Relaxed crystal structures

BaCN2 (I4/mcm), relaxed in HSE06:
{"group": "I4/mcm", "cell": {"a": 6.028, "c": 7.204}, "sites": [["Ba", "4a", 0, 0, 0.25], ["C", "4d", 0, 0.5, 0], ["N", "8h", 0.144, 0.644, 0]]}

BaC2 (I4/mmm), relaxed in HSE06:
{"group": "I4/mmm", "cell": {"a": 4.376, "c": 7.217}, "sites": [["Ba", "2a", 0, 0, 0], ["C", "4e", 0, 0, 0.4133]]}

Ba(N3)2 (I4/mmm), relaxed in HSE06:
{"group": "I4/mmm", "cell": {"a": 4.815, "c": 11.107}, "sites": [["Ba", "2a", 0, 0, 0], ["N", "4d", 0, 0.5, 0.25], ["N", "8g", 0, 0.5, 0.145]]}

Ba(N3)2 (C2/m), relaxed in HSE06:
{"group": "C2/m", "cell": {"a": 6.772, "b": 6.832, "c": 6.287, "beta": 118.47}, "sites": [["Ba", "2a", 0, 0, 0], ["N", "4h", 0, 0.2535, 0.5], ["N", "8j", 0.1205, 0.2526, 0.7081]]}

Ba(N3)2 (C2/m), relaxed in HSE06:
{"group": "C2/m", "cell": {"a": 10.005, "b": 4.036, "c": 5.583, "beta": 103.3}, "sites": [["Ba", "2a", 0, 0, 0], ["N", "4i", 0.3295, 0, 0.1904], ["N", "4i", 0.3518, 0, 0.4055], ["N", "4i", 0.3741, 0, 0.6192]]}

BaS2 (C2/c), relaxed in HSE06:
{"group": "C2/c", "cell": {"a": 9.321, "b": 4.789, "c": 9.065, "beta": 118.23}, "sites": [["Ba", "4e", 0, 0.141, 0.25], ["S", "8f", 0.161, 0.3542, 0.0195]]}

Ba(N3)2 (R-3m), relaxed in HSE06:
{"group": "R-3m", "cell": {"a": 4.949, "c": 18.25}, "sites": [["Ba", "3a", 0, 0, 0], ["N", "6c", 0, 0, 0.1496], ["N", "6c", 0, 0, 0.2124], ["N", "6c", 0, 0, 0.2773]]}

Ba(N3)2 (C2/m), relaxed in HSE06:
{"group": "C2/m", "cell": {"a": 6.731, "b": 6.803, "c": 5.567, "beta": 94.26}, "sites": [["Ba", "2a", 0, 0, 0], ["N", "4f", 0.25, 0.25, 0.5], ["N", "8j", 0.2709, 0.2506, 0.294]]}

Ba(N3)2 (C2/m), relaxed in HSE06:
{"group": "C2/m", "cell": {"a": 11.603, "b": 4.794, "c": 4.814, "beta": 108.65}, "sites": [["Ba", "2a", 0, 0, 0], ["N", "4i", 0.1468, 0, 0.6078], ["N", "4i", 0.25, 0, 0.7427], ["N", "4i", 0.3529, 0, 0.8811]]}
